Relaxed point defects in Mg6SeS5 (C2/m)

Each is one defect in a periodic cell, named by the atoms that it adds and removes. Nearby atoms may have rearranged, and its site needn't be the most stable one. Unless it was free, the lattice is the bulk crystal's, which may come from another functional.

Se in place of one Mg atom (Mg23S20Se5, charge -4), loosely relaxed in r2SCAN:
48
Lattice="-5.3593 5.5692 6.0591 -5.3593 -5.5692 6.0591 7.5012 5.5692 6.0626" pbc="T T T"
S -1.515 1.403 2.427
Se 0.09 2.989 4.22
Mg -0.023 0.364 4.416
Mg -3.191 -1.86 4.544
Mg -2.425 2.305 4.479
Mg 2.53 2.2 4.567
Se -2.134 0.161 5.959
S 4.194 3.553 5.962
S -5.329 -1.852 6.087
Se 1.119 5.623 6.121
S -2.308 3.869 6.351
S 1.249 1.549 6.586
Mg 4.981 5.321 7.323
Mg -0.826 -1.84 7.496
Mg -4.369 0.033 7.635
Mg -1.003 1.95 7.584
Mg 2.044 3.61 7.649
Mg -4.383 3.709 7.627
Mg -1.091 5.668 7.615
Mg -4.495 -3.479 7.91
S -2.805 -1.647 8.763
S -6.532 0.151 8.99
S -3.244 1.897 9.056
S -6.421 3.7 9.113
S 3.099 5.363 9.057
S 0.104 7.417 9.061
S 0.078 -0.02 9.195
S 3.277 1.858 9.229
S -0.067 3.724 9.159
S -3.223 5.706 9.157
Mg -2.17 0.021 10.486
Mg -5.395 1.837 10.587
Mg 1.05 1.887 10.621
Mg -2.23 3.718 10.575
Mg 1.13 5.616 10.602
Mg 1.073 9.167 10.595
Mg -8.424 0.06 10.685
S -1.17 1.842 11.938
S -7.448 1.92 12.126
S -4.248 3.693 12.098
Se -1.045 5.495 12.122
S 2.088 7.426 12.153
Mg 0.001 7.447 13.634
Mg -3.142 1.83 13.668
Mg 0.088 3.666 13.658
Mg -3.073 5.43 13.881
S -2.048 3.62 15.215
Se -3.216 5.529 18.109

Se in place of one Mg atom (Mg23S20Se5, charge -1, atomic moments summing to 0.6 μB), loosely relaxed in r2SCAN:
48
Lattice="-5.3593 5.5692 6.0591 -5.3593 -5.5692 6.0591 7.5012 5.5692 6.0626" pbc="T T T"
S -1.817 1.829 2.915
Se 0.039 2.602 3.696
Mg -3.223 -1.852 4.543
Mg 0.182 -0.056 4.606
Mg -3.415 2.018 4.717
Se -2.111 0.053 6.034
Se -5.357 -5.492 6.131
S -5.338 -1.844 6.134
S 4.301 3.714 6.073
S 1.191 1.776 6.21
S -2.256 3.742 6.152
Mg -1.033 1.963 7.55
Mg 5.261 5.457 7.532
Mg -4.031 -3.649 7.552
Mg -0.928 -1.86 7.56
Mg -4.257 3.71 7.628
Mg 2.129 3.697 7.597
Mg -1.066 5.539 7.551
Mg -4.34 0.002 7.67
S -2.921 -1.746 9.018
S -6.504 0.12 9.007
S 0.016 0.065 9.121
S -3.228 1.878 9.09
S 3.238 1.903 9.143
S 0.004 3.719 9.122
S -6.391 3.787 9.124
S 3.147 5.524 9.109
S -3.121 5.568 9.112
S 0.022 7.426 9.104
Mg -8.455 -0.022 10.6
Mg -2.117 0.054 10.594
Mg -5.362 1.826 10.566
Mg 1.061 1.928 10.616
Mg -2.15 3.666 10.577
Mg 1.111 5.582 10.597
Mg -2.139 7.505 10.576
Mg 1.01 9.292 10.586
Se -4.261 0.015 12.133
S -7.442 1.888 12.091
S -1.102 1.881 12.082
S -4.255 3.695 12.121
Se -1.081 5.597 12.102
S 2.08 7.448 12.151
Mg -0.036 3.821 13.618
Mg -3.196 1.858 13.656
Mg -3.245 5.569 13.733
Mg 0.004 7.499 13.698
S -2.272 3.798 15.187

Se in place of one Mg atom (Mg23S20Se5, charge -3, atomic moments summing to 0.6 μB), relaxed in r2SCAN:
48
Lattice="-5.3593 5.5692 6.0591 -5.3593 -5.5692 6.0591 7.5012 5.5692 6.0626" pbc="T T T"
S -1.505 1.726 2.415
Se -0.002 2.606 4.362
Mg -2.803 2.106 4.496
Mg -3.207 -1.87 4.568
Mg 0.082 0.066 4.578
Mg 2.776 2.056 4.566
S -5.334 -1.819 6.047
Se -2.151 0.089 6.023
S 4.253 3.639 6.012
Se 1.089 5.565 6.071
S -2.329 3.831 6.277
S 1.325 1.715 6.598
Mg 5.153 5.402 7.412
Mg -0.901 -1.867 7.549
Mg -0.992 1.998 7.514
Mg -4.359 0.02 7.629
Mg -4.361 3.705 7.608
Mg -1.089 5.621 7.588
Mg 2.156 3.71 7.689
Mg -4.404 -3.556 7.802
S -2.912 -1.724 8.86
S -6.484 0.093 9.012
S -3.262 1.889 9.059
S -0.033 3.746 9.138
S -6.418 3.756 9.106
S 3.184 5.503 9.093
S -3.2 5.636 9.121
S 0.068 7.43 9.08
S 0.04 0.002 9.158
S 3.312 1.88 9.23
Mg -2.165 0.019 10.505
Mg -2.204 3.696 10.546
Mg -5.392 1.825 10.588
Mg 1.037 1.908 10.6
Mg 1.138 5.626 10.583
Mg 1.054 9.217 10.594
Mg -8.427 0.027 10.654
S -1.187 1.871 11.947
Se 2.141 0.021 12.076
S -7.467 1.895 12.136
S -4.272 3.739 12.098
Se -1.09 5.603 12.06
S 2.126 7.438 12.109
Mg -0.012 3.799 13.549
Mg -3.18 1.825 13.631
Mg 0.032 7.452 13.653
Mg -3.133 5.476 13.865
S -2.126 3.668 15.177

Mg in place of one S atom (Mg25S19Se4, charge +2), loosely relaxed in r2SCAN:
48
Lattice="-5.3593 5.5692 6.0591 -5.3593 -5.5692 6.0591 7.5012 5.5692 6.0626" pbc="T T T"
Se -0.082 0.107 0.118
Mg -0.863 1.104 2.867
Mg -3.223 -1.842 4.492
Mg -0.027 3.739 4.544
Mg -3.364 1.986 4.649
Mg 0.305 -0.23 4.94
S 4.197 3.573 5.948
Se -2.088 0.058 6
S -2.158 3.763 6.049
S -5.357 -1.805 6.064
S 1.045 1.855 6.065
Se 1.115 5.553 6.067
Mg 4.955 5.338 7.241
Mg -4.004 -3.498 7.357
Mg -1.007 -1.887 7.633
Mg -4.353 0.041 7.587
Mg -1.055 1.94 7.591
Mg 2.106 3.629 7.596
Mg -4.282 3.711 7.59
Mg -1.095 5.583 7.58
S -3.246 -1.828 9.037
S -6.432 0.04 9.078
S 0.004 0.011 9.101
S -3.229 1.902 9.071
S 3.221 1.888 9.113
S -0.023 3.749 9.095
S -6.435 3.902 9.084
S 3.271 5.621 9.086
S -3.362 5.662 9.091
S -0.018 7.397 9.088
Mg -2.138 0.02 10.505
Mg -2.226 7.43 10.521
Mg -8.51 0.029 10.577
Mg -5.326 1.879 10.562
Mg 1.038 1.945 10.592
Mg -2.133 3.633 10.602
Mg 1.092 5.594 10.59
Mg 1.016 9.239 10.564
S -7.406 1.894 12.043
S -1.062 1.857 12.133
Se -1.117 5.559 12.105
S -4.2 3.582 12.23
S 2.096 7.472 12.152
Mg 0.004 3.743 13.641
Mg -3.163 1.864 13.725
Mg -3.218 5.583 13.738
Mg -0.01 7.454 13.654
S -2.12 3.736 15.214

Mg in place of one S atom (Mg25S19Se4, charge +4), loosely relaxed in r2SCAN:
48
Lattice="-5.3593 5.5692 6.0591 -5.3593 -5.5692 6.0591 7.5012 5.5692 6.0626" pbc="T T T"
S -1.063 1.965 3.026
Mg -2.933 -1.877 4.298
Mg 0.066 0.022 4.549
Mg -3.236 1.883 4.583
Mg 0.031 3.7 4.585
Se -2.223 -0.035 6.03
S 4.343 3.697 6.037
S 1.148 1.809 6.098
S -5.311 1.894 6.062
S -2.16 3.761 6.099
Se 1.051 5.532 6.139
Mg -1.099 -1.905 7.518
Mg -1.148 5.648 7.52
Mg -1.055 1.851 7.551
Mg 2.282 3.711 7.562
Mg 5.286 5.62 7.618
Mg -4.126 3.626 7.665
Mg -4.09 -3.77 7.817
Mg -4.197 0.205 7.774
S 3.511 1.853 8.91
S -0.105 -0.154 8.968
S -6.262 3.823 8.979
S -3.265 -1.819 9.053
S -6.325 0.077 9.144
S -3.107 1.88 9.145
S -0.078 7.435 9.068
S -3.106 5.55 9.152
S 3.228 5.521 9.178
S 0.245 3.537 9.322
Mg 1.387 1.413 9.69
Mg 1.141 5.863 10.391
Mg -2.097 -0.021 10.621
Mg -5.322 1.904 10.622
Mg -2.233 3.625 10.64
Mg -2.185 7.569 10.566
Mg 0.933 9.257 10.599
Mg -8.505 0.131 10.688
Mg 0.543 2.96 11.717
Se 2.005 0.657 12.021
S -7.541 1.957 12.088
S -4.312 3.71 12.084
Se -0.699 5.272 12.197
S -1.332 1.764 12.294
Mg -3.176 5.404 13.435
Mg 0.205 7.506 13.596
Mg -3.319 1.921 13.707
Mg -0.202 3.867 14.337
S -2.315 3.809 15.326

Mg in place of one S atom (Mg25S19Se4, charge -2), loosely relaxed in r2SCAN:
48
Lattice="-5.3593 5.5692 6.0591 -5.3593 -5.5692 6.0591 7.5012 5.5692 6.0626" pbc="T T T"
S -1.072 1.717 3.028
Mg -3.205 -1.978 4.457
Mg 0.038 0 4.536
Mg -3.204 1.969 4.459
Mg -0.181 3.636 4.526
S 4.302 3.736 6.028
Se -2.195 -0.007 6.075
S 1.04 1.854 6.052
Se 1.031 5.563 6.077
S -2.186 3.613 6.251
Mg -4.465 -0.001 7.466
Mg -4.294 -3.608 7.649
Mg 2.155 3.671 7.582
Mg -1.123 5.565 7.625
Mg 5.3 5.569 7.595
Mg -1.085 -1.876 7.655
Mg -1.089 1.872 7.651
Mg -4.29 3.603 7.653
Mg -6.654 0 8.988
S 3.21 1.863 8.986
S -0.002 0.002 9.071
S -0.004 3.709 9.093
S -6.432 3.849 9.088
S -3.227 5.569 9.102
S 3.219 5.572 9.055
S -0.003 7.421 9.091
S -3.23 -1.851 9.16
S -3.229 1.838 9.16
Mg 1.115 1.879 10.486
Mg 1.112 9.257 10.481
Mg -2.157 -0.004 10.585
Mg -5.539 1.929 10.587
Mg -2.182 3.676 10.578
Mg 1.15 5.567 10.578
Mg -2.18 7.459 10.584
Mg -8.423 -0.005 10.9
S 2.206 3.61 11.934
S 2.205 7.529 11.934
Se -10.706 -0.005 12.103
S -1.063 1.834 12.086
S -4.319 3.712 12.109
Se -1.037 5.567 12.083
S -7.544 1.953 12.312
Mg 0.172 3.488 13.528
Mg 0.169 7.647 13.527
Mg -3.208 1.896 13.64
Mg -3.201 5.567 13.628
S -2.145 3.704 15.047

Mg in place of one S atom (Mg25S19Se4, charge -4), loosely relaxed in r2SCAN:
48
Lattice="-5.3593 5.5692 6.0591 -5.3593 -5.5692 6.0591 7.5012 5.5692 6.0626" pbc="T T T"
Mg -1.051 1.504 3.009
Mg -0.125 3.5 4.374
Mg -3.175 -1.809 4.464
Mg -3.178 2.025 4.464
Mg 0.212 0.039 4.7
S 4.291 3.682 6.031
Se -2.188 -0.039 6.169
S -2.206 3.817 6.223
S 1.19 1.853 6.255
Mg 5.126 5.609 7.427
Mg -1.08 1.922 7.544
Mg -4.296 -3.513 7.609
Mg -1.056 -1.886 7.61
Mg -4.377 -0.032 7.609
Mg 2.15 3.663 7.639
Mg -4.327 3.765 7.644
Mg -1.109 5.575 7.621
S 3.058 5.51 9.018
S 0 0.043 9.087
S -6.43 0.094 9.091
S -3.283 1.872 9.057
S 3.286 1.874 9.11
S -6.433 3.638 9.086
S 0.001 3.66 9.088
S -0.001 7.445 9.088
S -3.07 -1.804 9.151
S -3.062 5.504 9.161
Mg -2.131 0.038 10.505
Mg -2.154 3.663 10.532
Mg -8.495 -0.045 10.561
Mg -5.434 1.899 10.561
Mg 1.083 1.92 10.626
Mg 1.102 5.583 10.556
Mg -2.215 7.437 10.608
Mg 1.061 9.252 10.568
S -1.189 1.858 11.918
S 2.204 3.823 11.943
Se -4.343 -0.033 12.073
S -4.291 3.684 12.146
S 2.175 7.429 12.077
S -7.526 1.856 12.15
Se -1.026 5.536 12.162
Mg -3.151 1.869 13.621
Mg -3.229 5.604 13.731
Mg 0.084 7.464 13.668
Mg 0.133 3.506 13.789
S -2.288 3.758 15.081
Se -3.179 5.532 18.067

Mg in place of one S atom (Mg25S19Se4, charge +3, atomic moments summing to 0.3 μB), loosely relaxed in r2SCAN:
48
Lattice="-5.3593 5.5692 6.0591 -5.3593 -5.5692 6.0591 7.5012 5.5692 6.0626" pbc="T T T"
S -1.039 1.885 3.049
Mg -3.066 -1.896 4.372
Mg 0.077 -0.002 4.543
Mg -3.222 1.883 4.599
Mg 0.039 3.672 4.57
Se -2.211 -0.045 6.035
Se -5.345 -5.47 6.063
S 1.119 1.825 6.086
S -5.327 1.853 6.081
S -2.091 3.721 6.096
S 4.31 3.715 6.056
Se 1.105 5.586 6.098
Mg -1.093 -1.915 7.503
Mg -1.046 1.866 7.562
Mg -4.187 3.685 7.601
Mg 2.229 3.674 7.583
Mg -1.125 5.62 7.55
Mg 5.349 5.589 7.616
Mg -4.17 -3.776 7.734
Mg -4.246 0.125 7.731
S -0.087 -0.13 8.976
S 3.312 1.827 9.04
S -0.074 7.49 9.021
S -3.263 -1.847 9.052
S -6.379 0.009 9.12
S -3.141 1.872 9.119
S -6.339 3.736 9.052
S -3.133 5.552 9.127
S 3.254 5.575 9.102
S 0.192 3.637 9.253
Mg 1.193 1.396 10.131
Mg 1.18 5.999 10.329
Mg -2.1 -0.026 10.578
Mg -5.346 1.911 10.602
Mg -2.199 3.661 10.589
Mg -2.175 7.514 10.575
Mg 0.975 9.248 10.647
Mg -8.479 0.045 10.663
Mg 0.787 3.566 11.675
S -7.554 1.913 12.1
S -4.257 3.705 12.095
S -0.963 1.916 12.175
Se -0.877 5.485 12.151
Mg -3.181 1.938 13.615
Mg -3.256 5.499 13.556
Mg 0.11 7.488 13.655
Mg -0.203 3.734 14.208
S -2.282 3.729 15.271

Mg in place of one S atom (Mg25S19Se4, charge +1, atomic moments summing to 0.3 μB), loosely relaxed in r2SCAN:
48
Lattice="-5.3593 5.5692 6.0591 -5.3593 -5.5692 6.0591 7.5012 5.5692 6.0626" pbc="T T T"
Se -0.049 0.126 0.143
Mg -0.806 1.44 2.762
Mg -3.218 -1.857 4.468
Mg -0.03 3.753 4.489
Mg -3.315 1.895 4.585
Mg 0.123 -0.252 4.784
S 1.013 1.832 6.029
S 4.229 3.624 6.007
S -2.16 3.732 6.04
Se -2.144 0.002 6.065
Se 1.094 5.553 6.055
Mg -3.962 -3.413 7.357
Mg 5.042 5.318 7.462
Mg -0.99 -1.871 7.643
Mg -4.349 0.036 7.597
Mg -1.064 1.918 7.574
Mg 2.088 3.623 7.584
Mg -4.289 3.702 7.595
Mg -1.124 5.571 7.594
S -3.167 -1.788 9.069
S -6.432 0.041 9.073
S 0.027 0.014 9.116
S -3.209 1.892 9.09
S 3.195 1.867 9.104
S -6.435 3.671 9.091
S -0.052 3.723 9.091
S 3.159 5.555 9.092
S -3.357 5.671 9.085
S -0.019 7.414 9.091
Mg -5.344 1.864 10.542
Mg -2.231 7.457 10.547
Mg -8.527 0.011 10.59
Mg -2.087 0.032 10.566
Mg 1.037 1.934 10.612
Mg -2.149 3.644 10.615
Mg 1.083 5.591 10.569
Mg 1.034 9.25 10.597
S -7.401 1.869 12.057
S 2.158 3.783 12.076
Se -1.107 5.572 12.105
S 2.123 7.457 12.125
S -1.044 1.847 12.18
S -4.224 3.637 12.195
Mg 0.037 3.788 13.647
Mg -3.17 1.869 13.702
Mg -3.244 5.581 13.697
Mg 0.017 7.443 13.667
S -2.126 3.719 15.205

Mg in place of one S atom (Mg25S19Se4, charge -1, atomic moments summing to 0.3 μB), loosely relaxed in r2SCAN:
48
Lattice="-5.3593 5.5692 6.0591 -5.3593 -5.5692 6.0591 7.5012 5.5692 6.0626" pbc="T T T"
S -1.068 1.686 3.03
Mg -0.091 3.543 4.449
Mg -3.239 -1.939 4.499
Mg 0.07 -0.003 4.533
Mg -3.238 1.934 4.499
S 1.067 1.851 6.044
S 4.273 3.738 6.042
Se -2.142 -0.004 6.058
S -2.178 3.678 6.119
Se 7.475 5.566 6.061
Mg -4.248 -0.003 7.55
Mg -4.266 -3.642 7.607
Mg -1.058 -1.92 7.612
Mg -1.058 1.916 7.612
Mg -4.265 3.637 7.609
Mg 2.114 3.696 7.572
Mg -1.147 5.567 7.566
Mg 5.276 5.567 7.598
Mg -6.557 0 8.957
S -3.155 -1.895 9.111
S -0.006 -0.002 9.075
S -3.156 1.887 9.111
S 3.136 1.9 9.051
S -0.01 3.747 9.09
S -6.429 3.878 9.089
S -3.19 5.568 9.122
S 3.183 5.567 9.053
S -0.009 7.387 9.088
Mg -2.135 -0.003 10.55
Mg 1.058 1.915 10.534
Mg -5.449 2.023 10.513
Mg 1.058 9.219 10.534
Mg -2.137 3.696 10.602
Mg 1.148 5.568 10.616
Mg -2.135 7.437 10.604
Mg -8.617 -0.001 10.684
Se -4.372 -0.002 12.029
S 2.177 3.664 12.046
S 2.177 7.472 12.046
S -1.087 1.829 12.1
S -4.291 3.714 12.106
S -7.537 1.888 12.177
Se -0.972 5.565 12.236
Mg -3.244 1.869 13.632
Mg 0.072 3.413 13.641
Mg 0.068 7.721 13.639
Mg -3.235 5.568 13.666
S -2.222 3.668 15.11

Mg in place of one S atom (Mg25S19Se4, charge -3, atomic moments summing to 0.3 μB), relaxed in r2SCAN:
48
Lattice="-5.3593 5.5692 6.0591 -5.3593 -5.5692 6.0591 7.5012 5.5692 6.0626" pbc="T T T"
Mg -1.057 1.581 3.007
Mg -3.294 1.974 4.419
Mg -0.048 3.603 4.372
Mg -3.194 -1.84 4.491
Mg 0.238 -0.022 4.605
S 4.279 3.685 6.04
Se -2.174 0.013 6.09
S -2.19 3.759 6.136
S 1.163 1.853 6.188
Mg -1.072 1.916 7.543
Mg 5.101 5.545 7.518
Mg -1.03 -1.864 7.579
Mg -4.357 -0.02 7.588
Mg 2.136 3.636 7.628
Mg -4.307 3.73 7.611
Mg -1.092 5.549 7.584
Mg -4.183 -3.571 7.669
S 3.026 5.494 9.047
S -3.039 -1.782 9.112
S 0.004 0.043 9.088
S -6.431 0.109 9.083
S -3.264 1.869 9.053
S 3.262 1.864 9.121
S -6.429 3.632 9.086
S -0.001 3.661 9.085
S -3.034 5.49 9.124
S 0.001 7.438 9.087
Mg -2.105 0.049 10.523
Mg -2.137 3.638 10.543
Mg -8.507 -0.024 10.584
Mg -5.422 1.896 10.559
Mg 1.071 1.918 10.632
Mg 1.089 5.554 10.59
Mg -2.194 7.445 10.587
Mg 1.037 9.272 10.599
S -1.167 1.851 11.985
S 2.195 3.765 12.029
Se -4.314 -0.029 12.078
S -7.509 1.862 12.143
S -4.279 3.685 12.131
S 2.153 7.43 12.088
Se -1.046 5.541 12.156
Mg -3.171 1.88 13.643
Mg -3.253 5.616 13.708
Mg 0.066 7.467 13.671
Mg 0.046 3.609 13.796
S -2.316 3.786 15.124
Se -3.193 5.587 18.148

Mg in place of one Se atom (Mg25S20Se3, charge +4), relaxed in r2SCAN:
48
Lattice="-5.3593 5.5692 6.0591 -5.3593 -5.5692 6.0591 7.5012 5.5692 6.0626" pbc="T T T"
S -1.085 1.599 2.801
Mg -3.292 1.899 4.546
Mg 0.042 3.679 4.538
Mg 0.118 -0.083 4.56
Mg -3.324 -2.112 4.722
Se -2.173 -0.072 6.011
S 1.119 1.871 6.009
S -2.176 3.686 5.969
Se 1.134 5.542 6.041
S -5.311 1.847 6.056
S 4.819 4.23 6.235
Mg -1.021 -1.9 7.544
Mg -1.035 1.906 7.515
Mg 2.243 3.75 7.478
Mg -1.118 5.537 7.486
Mg -4.036 -3.598 7.735
Mg -4.176 0.096 7.696
Mg -4.122 3.455 7.658
Mg 5.144 5.111 8.499
S 3.411 1.901 8.928
S -6.297 -0.158 8.963
S -0.075 3.828 8.953
S -3.27 5.504 8.957
S -3.103 -1.832 9.134
S -3.088 1.817 9.111
S -0.065 7.449 9.054
S 0.16 0.095 9.234
S -6.213 3.492 9.184
S 3.011 5.521 9.255
Mg 1.235 2.166 9.898
Mg -8.268 -0.037 10.393
Mg -2.239 7.314 10.44
Mg -2.172 3.745 10.54
Mg 0.945 5.629 10.532
Mg 1.057 9.092 10.469
Mg -2.007 0.105 10.638
Mg -5.242 1.837 10.674
S 2.018 3.063 12.041
S -7.52 1.714 12.077
S -1.321 2.093 12.148
Se -1.064 5.672 12.096
S -4.296 3.737 12.167
Mg 0.674 0.976 12.437
Mg -0.083 3.712 13.645
Mg -3.237 5.532 13.618
Mg 0.192 7.464 13.604
Mg -3.256 1.906 13.686
S -2.151 3.784 15.248

Mg in place of one Se atom (Mg25S20Se3, charge -2), loosely relaxed in r2SCAN:
48
Lattice="-5.3593 5.5692 6.0591 -5.3593 -5.5692 6.0591 7.5012 5.5692 6.0626" pbc="T T T"
S -1.131 1.936 3.209
Mg 0.057 -0.003 4.529
Mg -3.279 -1.97 4.586
Mg -3.279 1.968 4.587
Mg -0.077 3.695 4.595
S 4.341 3.75 5.993
S -5.351 -1.752 6.058
Se -2.159 -0.005 6.057
S -5.355 1.748 6.054
S 1.078 1.877 6.056
S -2.181 3.747 6.128
Se 1.076 5.567 6.058
Mg 2.231 3.694 7.522
Mg -1.056 -1.91 7.576
Mg -4.353 0.001 7.6
Mg -1.057 1.904 7.574
Mg -1.183 5.569 7.63
Mg -4.403 -3.641 7.657
Mg -4.401 3.634 7.656
Mg 5.435 5.567 7.782
S 3.286 1.936 8.91
S -0.013 0.001 8.989
S -3.235 -1.863 9.093
S -6.45 -0.004 9.113
S -3.234 1.858 9.097
S 0.026 3.708 9.078
S 3.244 5.569 9.064
S 0.03 7.428 9.083
S -3.194 5.564 9.187
S -6.492 3.629 9.266
Mg -8.642 -0.004 10.396
Mg -2.023 -0.003 10.547
Mg 1.196 1.933 10.517
Mg 1.199 9.204 10.519
Mg -2.149 3.66 10.602
Mg 1.146 5.564 10.577
Mg -2.149 7.476 10.6
Mg -5.437 1.871 10.654
S -1.023 1.819 12.049
Mg -10.715 -0.001 12.115
S -4.283 3.689 12.12
Se -1.048 5.569 12.12
S -7.548 1.815 12.184
Mg -3.128 1.87 13.58
Mg 0.074 3.597 13.589
Mg -3.264 5.568 13.647
Mg 0.074 7.534 13.59
S -2.075 3.629 14.966

Mg in place of one Se atom (Mg25S20Se3, charge -4), loosely relaxed in r2SCAN:
48
Lattice="-5.3593 5.5692 6.0591 -5.3593 -5.5692 6.0591 7.5012 5.5692 6.0626" pbc="T T T"
Mg -0.002 0.004 0.009
S -1.116 1.915 3.161
Mg 0.015 -0.002 4.462
Mg -0.016 3.651 4.548
Mg -3.277 -1.982 4.558
Mg -3.278 1.979 4.554
Se -2.208 -0.002 6.019
S 4.148 3.661 5.991
S -5.352 -1.791 6.055
S -5.356 1.788 6.056
S 1.072 1.794 6.058
S -1.998 3.665 6.121
Se 1.077 5.566 6.058
Mg -4.249 -3.779 7.548
Mg -1.036 -1.876 7.547
Mg -1.044 1.875 7.545
Mg 5.337 5.559 7.507
Mg -4.39 -0.002 7.572
Mg 2.164 3.649 7.562
Mg -4.264 3.783 7.555
Mg -1.152 5.566 7.628
S -0.104 0.001 8.911
S 3.268 1.922 8.954
S 3.238 5.567 9.048
S -3.244 -1.892 9.068
S -6.448 -0.003 9.129
S -3.249 1.889 9.068
S 0.042 3.677 9.106
S 0.042 7.459 9.107
S -6.475 3.642 9.222
S -3.098 5.564 9.266
Mg -2.048 -0.001 10.55
Mg 1.066 1.781 10.609
Mg -5.372 1.913 10.612
Mg -2.163 3.689 10.63
Mg 1.182 5.567 10.603
Mg -2.167 7.441 10.629
Mg 1.06 9.351 10.632
Mg -8.565 0.002 10.679
S -1.209 1.903 12.052
S -4.279 3.772 12.117
S -7.352 1.902 12.185
Se -0.996 5.564 12.157
Mg -3.192 1.916 13.624
Mg 0.074 3.582 13.621
Mg 0.071 7.545 13.619
Mg -3.221 5.567 13.709
S -2.091 3.651 15.016

Mg in place of one Se atom (Mg25S20Se3, charge +3, atomic moments summing to 0.3 μB), loosely relaxed in r2SCAN:
48
Lattice="-5.3593 5.5692 6.0591 -5.3593 -5.5692 6.0591 7.5012 5.5692 6.0626" pbc="T T T"
S -1.023 1.717 2.915
Mg 0.086 -0.053 4.51
Mg 0.013 3.678 4.53
Mg -3.24 -1.977 4.563
Mg -3.284 1.867 4.552
Se -2.138 -0.045 6.034
S 1.065 1.839 6.024
S -2.202 3.72 5.983
S -5.327 -2.124 6.064
S -5.354 1.867 6.067
S 4.368 3.689 6.091
Mg -1.083 1.894 7.511
Mg 2.132 3.645 7.506
Mg -1.113 5.566 7.501
Mg -0.95 -1.855 7.57
Mg -4.258 0.031 7.628
Mg -4.187 3.561 7.639
Mg -3.792 -3.487 7.793
Mg 4.955 5.259 7.905
S -6.356 -0.057 9.035
S -6.386 3.674 9.043
S -0.082 3.788 8.98
S -3.235 5.563 9
S 0.086 -0.008 9.119
S -3.143 1.838 9.108
S 3.239 1.809 9.076
S -0.059 7.419 9.058
S -3.115 -1.755 9.175
S 3.062 5.514 9.211
Mg 1.004 2.069 10.113
Mg -8.403 -0.029 10.464
Mg -2.171 3.689 10.538
Mg 1.012 9.128 10.516
Mg -2.013 0.006 10.618
Mg -5.316 1.865 10.568
Mg 1.007 5.613 10.562
Mg -2.145 7.454 10.628
Se -4.234 0.008 12.107
S -7.485 1.803 12.06
S -4.23 3.669 12.099
Se -1.056 5.506 12.106
S -0.901 1.72 12.158
Mg 1.451 1.148 12.65
Mg -3.251 5.527 13.617
Mg 0.074 7.408 13.633
Mg -3.24 1.876 13.692
Mg 0.001 3.689 13.706
S -2.156 3.698 15.195

Mg in place of one Se atom (Mg25S20Se3, charge -1, atomic moments summing to 0.3 μB), loosely relaxed in r2SCAN:
48
Lattice="-5.3593 5.5692 6.0591 -5.3593 -5.5692 6.0591 7.5012 5.5692 6.0626" pbc="T T T"
S -1.09 1.88 3.076
Mg -3.245 -1.935 4.542
Mg 0.036 -0.005 4.494
Mg -3.247 1.932 4.547
Mg -0.019 3.655 4.545
S 4.245 3.691 6.042
S -5.354 -1.795 6.055
Se -2.147 -0.003 6.055
S -5.354 1.791 6.058
S 1.08 1.828 6.056
S -2.064 3.671 6.08
Mg -5.353 5.567 6.057
Se 1.077 5.567 6.059
Mg -4.24 -3.577 7.618
Mg -1.027 -1.885 7.576
Mg -4.338 0 7.576
Mg -1.019 1.876 7.581
Mg -4.224 3.569 7.602
Mg 2.18 3.654 7.575
Mg -1.156 5.564 7.579
Mg 5.237 5.584 7.639
S -3.206 -1.839 9.105
S -6.405 -0.005 9.079
S 0.003 0.002 9.071
S -3.207 1.834 9.104
S 3.237 1.876 9.055
S -6.443 3.688 9.121
S 0.001 3.731 9.071
S -3.209 5.563 9.105
S 3.2 5.57 9.097
S 0 7.405 9.071
Mg -8.443 -0.019 10.537
Mg -2.05 0.001 10.598
Mg -5.385 1.911 10.601
Mg 1.017 1.996 10.574
Mg -2.187 3.689 10.595
Mg 1.132 5.565 10.6
Mg -2.179 7.45 10.6
Mg 1.034 9.142 10.558
S -7.451 1.873 12.134
S -1.143 1.895 12.096
S -4.286 3.737 12.12
Se -1.059 5.568 12.121
Mg -3.187 1.91 13.631
Mg 0.041 3.633 13.629
Mg 0.038 7.5 13.634
Mg -3.242 5.57 13.681
S -2.116 3.685 15.1

Mg in place of one Se atom (Mg25S20Se3, charge -3, atomic moments summing to 0.3 μB), relaxed in r2SCAN:
48
Lattice="-5.3593 5.5692 6.0591 -5.3593 -5.5692 6.0591 7.5012 5.5692 6.0626" pbc="T T T"
S -1.131 1.934 3.185
Mg 0.029 -0.002 4.502
Mg -3.274 -1.972 4.584
Mg -3.273 1.97 4.583
Mg -0.052 3.683 4.573
Se -2.177 -0.002 6.05
S 4.239 3.703 5.993
S -5.354 -1.76 6.056
S -5.353 1.756 6.057
S 1.077 1.841 6.058
S -2.084 3.7 6.124
Mg -5.354 5.569 6.058
Se 1.077 5.567 6.058
Mg 2.204 3.683 7.543
Mg -4.334 -3.698 7.616
Mg -1.053 -1.903 7.562
Mg -4.364 -0.003 7.589
Mg -1.052 1.899 7.563
Mg -4.335 3.697 7.615
Mg -1.174 5.566 7.616
Mg 5.401 5.566 7.673
S -0.063 -0.001 8.941
S 3.284 1.935 8.933
S -3.243 -1.862 9.098
S -6.443 -0.002 9.108
S -3.245 1.857 9.095
S 0.038 3.708 9.08
S 3.237 5.568 9.069
S 0.037 7.427 9.079
S -6.491 3.629 9.243
S -3.143 5.567 9.234
Mg -8.61 -0.003 10.504
Mg -2.032 -0.001 10.56
Mg -5.41 1.882 10.633
Mg 1.129 1.868 10.558
Mg -2.154 3.666 10.613
Mg 1.158 5.568 10.587
Mg -2.152 7.468 10.614
Mg 1.131 9.265 10.561
S -1.122 1.865 12.053
S -4.283 3.725 12.118
Se -1.029 5.567 12.126
S -7.445 1.862 12.183
Mg -3.155 1.882 13.602
Mg 0.068 3.595 13.593
Mg 0.068 7.537 13.592
Mg -3.235 5.567 13.673
S -2.075 3.63 14.991
